Relaxed surfaces of Mn2GaBi (P4/nmm)

Miller indices refer to the conventional cell with roughly a = 4.0 Å, c = 9.5 Å. A slab's termination, or an adsorbate's site, needn't be the most stable one. Unless it was free, the lattice is the bulk crystal's, which may come from another functional.

A (001) slab (2 Bi, 2 Ga and 4 Mn atoms), relaxed in r2SCAN:
8
Lattice="3.9164 0 0 0 3.9164 0 0 0 22.3033" pbc="T T F"
Bi 1.958 0 7.234
Mn 0 0 9.256
Mn 1.958 1.958 9.256
Ga 0 1.958 11.149
Ga 1.958 0 11.154
Mn 0 0 13.047
Mn 1.958 1.958 13.047
Bi 0 1.958 15.069
